Relaxed point defects in Cd2Zn2Te3Se (C2)

Each is one defect in a periodic cell, named by the atoms that it adds and removes. Nearby atoms may have rearranged, and its site needn't be the most stable one. Unless it was free, the lattice is the bulk crystal's, which may come from another functional.

One interstitial Si atom (Cd16Se8SiTe24Zn16), relaxed in r2SCAN+rVV10 with the lattice free:
65
Lattice="0.0182 -12.494 -0.0069 -10.8954 -6.2342 -5.5541 16.502 12.4668 -5.7047" pbc="T T T"
Cd 3.557 -0.04 -10.429
Se 4.328 -4.292 -9.812
Te 8.305 1.431 -9.702
Te 8.367 7.661 -9.705
Te 1.44 -7.91 -9.632
Te 1.409 -1.654 -9.594
Zn 6.469 -3.122 -9.361
Zn -0.671 -6.389 -9.07
Zn -0.666 -0.146 -9.052
Zn 6.202 2.892 -9.066
Se -2.646 -1.48 -8.397
Se 11.039 -1.532 -8.437
Se 4.197 1.617 -8.418
Se 11.075 4.72 -8.379
Zn 9.055 -0.212 -7.782
Zn -4.597 -6.421 -7.713
Si 3.739 -4.603 -7.693
Zn 2.232 2.936 -7.705
Zn 9.102 6.055 -7.734
Zn 2.035 -3.05 -7.424
Te 6.931 -1.698 -7.198
Te 7.021 4.528 -7.166
Te 0.036 -4.784 -7.101
Te 0.107 1.481 -7.121
Cd -2.022 -9.361 -6.383
Cd 4.847 -6.436 -6.373
Cd -2.082 -3.11 -6.358
Cd 4.82 0.004 -6.387
Cd 11.695 9.337 -6.401
Cd 11.727 3.061 -6.341
Te 9.641 1.27 -5.652
Te -4.071 -11.171 -5.631
Te -4.054 -4.966 -5.561
Te 9.636 7.556 -5.626
Te 2.785 -8.181 -5.521
Te 2.695 -1.567 -5.389
Cd 14.456 -0.383 -5.35
Cd 0.76 -6.317 -4.864
Cd 7.579 -3.173 -4.867
Cd -6.04 -3.122 -4.775
Cd 7.613 3.082 -4.828
Cd -6.056 -9.356 -4.706
Cd 0.591 0.152 -4.689
Te -1.419 -7.899 -4.058
Te 5.438 -4.799 -4.09
Te -1.45 -1.666 -4.035
Te 5.465 1.447 -4.049
Zn -3.547 -12.665 -3.537
Zn 3.408 -3.228 -3.462
Zn -3.491 -6.398 -3.402
Zn 3.354 2.898 -3.378
Se 1.434 -4.602 -2.923
Se 8.256 -1.515 -2.87
Se 1.365 -10.829 -2.661
Zn 6.298 -6.401 -2.205
Zn -0.558 -3.357 -2.199
Zn -0.603 -9.454 -2.092
Te -2.723 -11.018 -1.684
Te 4.25 -7.919 -1.543
Te -2.668 -4.78 -1.493
Te 4.23 -1.68 -1.492
Cd 2.207 -6.106 -0.892
Cd 2.071 -0.037 -0.739
Te 0.124 -7.819 -0.13
Te 0.125 -1.982 -0.05
